Relaxed structures from a DFT study of Ge on Sn's site beside a vacancy of S in free-standing monolayer 1T-SnS2

They can include metastable forms and reference structures, such as a clean host or a free molecule. Learned potentials proposed many of the starting structures, and made any amorphous part.

A slab (GeS127Sn63, charge -1, net moment 1 μB), relaxed in r2SCAN+rVV10:
191
Lattice="29.2413 0 0 -14.6207 25.3237 0 0 0 19" pbc="T T F"
S 3.793 4.322 7.797
S 1.71 1.078 7.927
S 5.446 1.061 7.938
S 0.021 4.331 7.909
S -10.999 23.21 7.948
S 27.377 0.917 8.05
S 9.131 1.06 7.99
S 12.795 1.054 8.033
S 7.348 4.233 7.953
S 10.987 4.219 8.005
S 14.645 4.211 8.046
S 1.824 7.435 7.996
S 5.508 7.433 7.966
S 9.16 7.396 7.986
S 12.817 7.379 8.014
S 16.48 7.367 8.05
S 14.64 10.537 8.01
S 18.303 10.528 8.036
S -0.018 10.575 8.037
S 3.661 10.581 8.017
S 7.319 10.569 8.005
S 10.978 10.551 8
S -5.478 13.714 8.038
S -1.836 13.727 8.048
S 1.82 13.733 8.039
S 5.479 13.729 8.029
S 9.136 13.721 8.012
S 12.797 13.711 7.996
S 16.46 13.704 7.996
S 20.117 13.702 8.015
S -7.309 16.884 8.005
S -3.659 16.888 8.032
S -0.01 16.892 8.048
S 3.643 16.89 8.048
S 7.296 16.882 8.038
S 10.953 16.88 8.014
S 14.615 16.878 7.988
S 18.276 16.881 7.985
S 12.769 20.048 8.017
S -9.147 20.057 7.979
S -5.489 20.054 8.007
S -1.834 20.054 8.038
S 16.425 20.065 7.989
S -7.324 23.214 7.972
S -3.66 23.217 8.015
S 14.58 23.214 7.988
S 16.456 1.05 8.072
S 20.112 1.045 8.112
S 23.756 1.053 8.147
S 18.314 4.204 8.094
S -1.859 7.395 8.079
S 20.148 7.353 8.101
S -3.652 10.549 8.069
S 21.956 10.521 8.066
S 5.465 20.049 8.064
S 9.109 20.036 8.054
S 1.816 20.054 8.059
S -0.005 23.215 8.053
S 3.645 23.215 8.08
S 7.285 23.211 8.09
S 10.918 23.186 8.078
S 22.007 4.192 8.173
S 23.809 7.321 8.152
S 25.77 4.094 8.355
Sn 1.928 3.297 9.046
Ge 14.46 25.159 9.278
Sn 3.541 0.02 9.389
Sn 7.263 0.007 9.426
Sn 5.486 3.172 9.376
Sn 9.134 3.17 9.449
Sn 7.317 6.34 9.428
Sn 3.661 6.378 9.405
Sn 16.448 15.828 9.449
Sn 18.259 19.008 9.442
Sn -9.177 22.188 9.433
Sn 10.944 0.004 9.476
Sn 14.615 0.001 9.519
Sn 12.796 3.165 9.492
Sn 16.463 3.159 9.536
Sn -0.014 6.317 9.485
Sn 10.974 6.331 9.466
Sn 14.637 6.325 9.5
Sn 18.305 6.318 9.546
Sn -1.819 9.484 9.537
Sn 1.827 9.513 9.477
Sn 5.491 9.512 9.47
Sn 9.147 9.5 9.463
Sn 12.806 9.493 9.471
Sn 16.467 9.487 9.494
Sn 20.127 9.477 9.531
Sn -7.301 12.654 9.502
Sn -3.656 12.656 9.519
Sn -0.004 12.665 9.507
Sn 3.654 12.672 9.495
Sn 7.314 12.666 9.483
Sn 10.972 12.661 9.467
Sn 14.63 12.657 9.462
Sn 18.287 12.654 9.476
Sn -9.141 15.831 9.462
Sn -5.492 15.831 9.49
Sn -1.838 15.832 9.51
Sn 1.819 15.832 9.511
Sn 5.478 15.829 9.505
Sn 9.136 15.824 9.488
Sn 12.795 15.826 9.462
Sn -7.332 19.007 9.46
Sn -3.673 19.001 9.492
Sn -0.013 18.998 9.515
Sn 3.646 18.994 9.524
Sn 7.3 18.986 9.52
Sn 10.955 18.985 9.498
Sn 14.613 18.998 9.457
Sn 9.124 22.145 9.543
Sn 12.754 22.148 9.51
Sn -5.51 22.171 9.464
Sn -1.844 22.165 9.502
Sn 1.818 22.161 9.532
Sn 5.478 22.156 9.546
Sn 16.422 22.193 9.47
Sn 18.282 -0.002 9.557
Sn 20.138 3.149 9.588
Sn 21.978 6.3 9.615
Sn -5.457 9.473 9.554
Sn 7.329 25.314 9.592
Sn 10.987 25.315 9.583
Sn 23.835 3.124 9.693
Sn -3.59 6.277 9.664
Sn -1.614 3.009 9.942
S 3.524 2.192 10.753
S 1.871 5.184 10.817
S 7.265 2.128 10.888
S 10.938 2.117 10.939
S 5.475 5.275 10.855
S 9.129 5.281 10.913
S 3.679 8.434 10.928
S 7.323 8.437 10.919
S 10.971 8.441 10.931
S 9.15 11.602 10.937
S 12.802 11.604 10.931
S 16.45 11.61 10.941
S -7.326 14.786 10.948
S 10.976 14.761 10.937
S 14.627 14.767 10.921
S 18.271 14.777 10.925
S -9.156 17.948 10.918
S 12.803 17.916 10.935
S 16.446 17.933 10.913
S -5.509 17.954 10.944
S -10.981 21.113 10.907
S -7.347 21.127 10.914
S -3.688 21.117 10.95
S 14.614 21.087 10.931
S -12.822 24.288 10.874
S -9.198 24.312 10.872
S -5.524 24.286 10.918
S 14.599 2.113 10.981
S 18.254 2.104 11.025
S 12.786 5.28 10.951
S 16.442 5.277 10.992
S 20.098 5.273 11.048
S 14.622 8.444 10.953
S 18.274 8.447 10.989
S -3.647 8.488 11.038
S 0.059 8.462 10.958
S 21.935 8.453 11.03
S -5.489 11.628 10.989
S -1.818 11.621 10.986
S 1.844 11.621 10.961
S 5.494 11.606 10.951
S 20.101 11.615 10.966
S -3.669 14.786 10.971
S -0.005 14.78 10.976
S 3.656 14.774 10.971
S 7.316 14.762 10.959
S -1.849 17.948 10.971
S 1.814 17.937 10.983
S 5.474 17.923 10.983
S 9.136 17.91 10.969
S -0.026 21.107 10.982
S 3.637 21.093 11
S 7.293 21.067 11.004
S 10.965 21.056 10.992
S 5.465 24.247 11.03
S 9.135 24.204 11.034
S 12.85 24.223 10.955
S -1.859 24.276 10.963
S 1.804 24.266 11.001
S 21.897 2.086 11.082
S 23.773 5.274 11.126
S 25.466 1.953 11.203
S -1.737 5.491 11.151

A slab (GeS71Sn35, charge -2), relaxed in rev-vdW-DF2:
107
Lattice="22.0974 0 0 -11.0487 19.1369 0 0 0 19" pbc="T T F"
S 3.868 4.365 7.788
S 1.839 1.082 7.902
S 0.043 4.332 7.866
S 20.125 0.913 8.039
S 5.511 1.056 7.976
S 9.212 1.069 8.024
S 7.429 4.266 7.985
S -1.873 7.445 8.026
S 1.843 7.472 7.969
S 5.57 7.495 7.983
S 9.242 7.459 8.036
S -3.687 10.632 8.03
S -0.023 10.643 8
S 3.693 10.646 8.021
S -5.533 13.83 8.028
S -1.857 13.822 8.017
S 1.832 13.821 8.027
S -7.393 16.995 8.017
S -3.698 16.995 8.001
S -0.012 17.011 8.028
S 16.545 1.05 8.127
S 12.88 1.057 8.071
S 14.79 4.235 8.129
S 11.087 4.253 8.059
S 12.924 7.438 8.081
S 16.604 7.394 8.107
S 14.735 10.63 8.062
S 7.383 10.657 8.054
S 11.063 10.652 8.074
S 5.508 13.811 8.066
S 9.212 13.859 8.109
S 12.862 13.867 8.095
S 3.656 16.999 8.065
S 7.325 16.973 8.112
S 11.013 17.098 8.178
S 18.543 4.147 8.267
Sn 1.991 3.293 9.009
Sn 5.55 3.184 9.42
Sn 3.696 6.416 9.415
Sn 3.58 0.013 9.467
Sn 7.337 0 9.476
Sn 11.038 -0.002 9.524
Ge 21.939 0.006 9.549
Sn 9.219 3.19 9.512
Sn -0.017 6.341 9.458
Sn 7.384 6.389 9.479
Sn 11.073 6.381 9.541
Sn -1.84 9.548 9.506
Sn -5.509 9.557 9.539
Sn 1.834 9.57 9.472
Sn 5.533 9.582 9.512
Sn 9.223 9.584 9.538
Sn -7.373 12.781 9.534
Sn -3.699 12.761 9.507
Sn -0.013 12.754 9.495
Sn 3.674 12.758 9.522
Sn 1.828 15.946 9.52
Sn -5.56 15.977 9.506
Sn -1.864 15.953 9.497
Sn 12.911 3.179 9.568
Sn -3.626 6.32 9.625
Sn 14.769 6.359 9.593
Sn 12.903 9.574 9.552
Sn 7.365 12.772 9.563
Sn 11.051 12.793 9.578
Sn 5.51 15.942 9.572
Sn -9.236 16.027 9.615
Sn 9.182 15.989 9.631
Sn 3.68 19.128 9.579
Sn 7.369 19.12 9.615
Sn 16.626 3.144 9.663
Sn -1.685 2.996 9.803
S 3.57 2.232 10.81
S 1.873 5.195 10.811
S 5.518 5.317 10.905
S 11.011 2.125 11.02
S 7.336 2.154 10.963
S 9.198 5.322 10.993
S -3.68 8.535 11.022
S 0.043 8.503 10.952
S 3.69 8.476 10.96
S 7.368 8.494 10.992
S 11.051 8.505 11.026
S 14.735 8.515 11.042
S -5.519 11.703 11.006
S -1.844 11.694 10.983
S 1.834 11.689 10.98
S 5.503 11.666 11.019
S 9.211 11.678 11.043
S 12.896 11.69 11.036
S -7.353 14.879 11.017
S -3.698 14.897 10.982
S -0.024 14.879 10.985
S 3.643 14.856 11.023
S -5.536 18.123 10.952
S -1.861 18.081 10.981
S 1.797 18.058 11.025
S 14.675 2.123 11.084
S 12.881 5.321 11.05
S 16.576 5.317 11.112
S -1.756 5.535 11.13
S 7.337 14.836 11.075
S 11.039 14.878 11.088
S -9.042 18.046 11.095
S 5.472 18.03 11.067
S 9.1 18.005 11.136
S 18.255 1.998 11.212

A slab (GeS127Sn63, charge -2), relaxed in r2SCAN+rVV10:
191
Lattice="29.2413 0 0 -14.6207 25.3237 0 0 0 19" pbc="T T F"
S 3.839 4.331 7.801
S 1.839 1.075 7.92
S 0.052 4.309 7.863
S 5.475 1.044 7.994
S 9.149 1.059 8.019
S 12.798 1.057 8.046
S 7.367 4.232 7.98
S 10.993 4.226 8.031
S -1.858 7.389 8.032
S 1.836 7.425 7.97
S 5.528 7.438 7.972
S 9.17 7.404 8.014
S 12.817 7.393 8.048
S -3.656 10.549 8.037
S -0.015 10.571 8.001
S 3.674 10.578 8.007
S 7.333 10.577 8.028
S 10.985 10.567 8.049
S -5.487 13.718 8.035
S -1.837 13.725 8.023
S 1.827 13.729 8.02
S 5.49 13.728 8.043
S -7.318 16.888 8.04
S -3.664 16.886 8.031
S -0.008 16.888 8.034
S -5.491 20.048 8.033
S -1.835 20.049 8.037
S -7.318 23.199 8.017
S -3.657 23.213 8.029
S 27.275 0.891 8.07
S 20.088 1.039 8.118
S 16.446 1.051 8.078
S 14.641 4.22 8.063
S 18.299 4.21 8.099
S 23.792 7.328 8.121
S 16.471 7.381 8.073
S 20.132 7.364 8.099
S 18.29 10.546 8.067
S 21.941 10.533 8.062
S 14.637 10.558 8.062
S 9.148 13.732 8.065
S 12.801 13.733 8.076
S 16.451 13.728 8.07
S 20.103 13.718 8.052
S 3.65 16.885 8.052
S 7.305 16.88 8.08
S 10.964 16.896 8.104
S 14.615 16.909 8.105
S 18.262 16.9 8.07
S 1.818 20.047 8.057
S 5.468 20.039 8.088
S 9.111 20.028 8.121
S -9.15 20.06 8.052
S 16.41 20.104 8.135
S -10.997 23.198 8.051
S -0.006 23.212 8.054
S 3.64 23.208 8.087
S 7.277 23.193 8.122
S 23.716 1.03 8.164
S 21.981 4.19 8.158
S 12.783 20.08 8.156
S 10.91 23.16 8.159
S 14.579 23.31 8.237
S 25.717 4.108 8.289
Sn 1.965 3.263 9.009
Sn 5.5 3.158 9.409
Sn -0.016 6.285 9.442
Sn 7.321 6.337 9.449
Sn 3.666 6.362 9.396
Sn 1.826 9.496 9.449
Sn 3.541 0.016 9.482
Sn 7.28 0.004 9.466
Sn 10.953 0.002 9.495
Sn 14.614 0 9.524
Sn 9.142 3.169 9.481
Sn 12.798 3.167 9.513
Sn 16.459 3.161 9.546
Sn 10.977 6.335 9.497
Sn 14.637 6.331 9.526
Sn -5.458 9.468 9.528
Sn -1.818 9.466 9.496
Sn 5.492 9.506 9.475
Sn 9.149 9.503 9.496
Sn 12.807 9.501 9.517
Sn 16.465 9.496 9.53
Sn 20.125 9.481 9.538
Sn -3.655 12.648 9.496
Sn -7.302 12.656 9.511
Sn -0.004 12.653 9.477
Sn 3.653 12.664 9.487
Sn 7.315 12.667 9.513
Sn 10.975 12.671 9.529
Sn 14.63 12.672 9.533
Sn 18.284 12.665 9.525
Sn -9.142 15.841 9.515
Sn -5.492 15.829 9.499
Sn -1.838 15.824 9.493
Sn 1.819 15.824 9.499
Sn 5.478 15.825 9.524
Sn 16.446 15.85 9.545
Sn -10.983 19.03 9.54
Sn -7.332 19.011 9.506
Sn -3.672 18.997 9.497
Sn -0.013 18.992 9.507
Sn 3.645 18.99 9.53
Sn -9.178 22.197 9.516
Sn -5.507 22.17 9.491
Sn -1.843 22.161 9.504
Sn 1.816 22.157 9.531
Ge 29.055 0.031 9.584
Sn 20.128 3.149 9.588
Sn -3.589 6.261 9.622
Sn 18.302 6.322 9.555
Sn 21.976 6.298 9.595
Sn 9.138 15.833 9.551
Sn 12.798 15.847 9.561
Sn 7.3 18.986 9.566
Sn 10.959 19.006 9.595
Sn 14.615 19.037 9.601
Sn 9.121 22.147 9.611
Sn 5.472 22.154 9.565
Sn -12.825 22.251 9.647
Sn 3.65 25.321 9.563
Sn 7.306 25.313 9.611
Sn 10.96 25.302 9.633
Sn 23.821 3.114 9.671
Sn 12.764 22.203 9.661
Sn -1.645 2.948 9.809
S 3.557 2.222 10.796
S 1.866 5.168 10.783
S 7.298 2.142 10.928
S 5.484 5.286 10.87
S 9.14 5.289 10.941
S 0.056 8.448 10.917
S 3.673 8.427 10.916
S 7.321 8.44 10.938
S 1.837 11.611 10.937
S -9.127 24.324 10.938
S -5.485 24.284 10.948
S 10.956 2.119 10.963
S 14.603 2.114 10.993
S 18.241 2.108 11.031
S 12.793 5.283 10.977
S 16.443 5.281 11.006
S 20.095 5.282 11.043
S 10.973 8.444 10.967
S 14.625 8.445 10.989
S 18.278 8.448 11.006
S -3.646 8.479 10.998
S 21.938 8.452 11.017
S -5.48 11.619 10.974
S -1.816 11.607 10.951
S 5.483 11.599 10.959
S 9.143 11.6 10.978
S 12.8 11.602 10.991
S 16.456 11.607 10.994
S 20.111 11.61 10.986
S -7.309 14.773 10.97
S -3.658 14.771 10.958
S -0.007 14.766 10.954
S 3.644 14.762 10.969
S 7.3 14.753 10.995
S 10.965 14.758 11.011
S 14.628 14.762 11.011
S 18.284 14.771 10.99
S -9.129 17.933 10.983
S -5.49 17.942 10.963
S -1.842 17.935 10.963
S 1.806 17.926 10.977
S 5.456 17.914 11.007
S 9.113 17.902 11.037
S 16.457 17.929 11.027
S -10.938 21.089 11.016
S -7.315 21.12 10.965
S -3.67 21.108 10.961
S -0.025 21.098 10.979
S 3.621 21.087 11.009
S 7.262 21.064 11.048
S 5.431 24.249 11.046
S -1.845 24.271 10.973
S 1.795 24.263 11.005
S 21.875 2.104 11.086
S 23.766 5.28 11.096
S -1.738 5.494 11.101
S 12.792 17.915 11.05
S 10.927 21.047 11.091
S 14.61 21.094 11.098
S -12.603 24.232 11.112
S 9.072 24.22 11.081
S 12.676 24.202 11.141
S 25.441 1.987 11.199
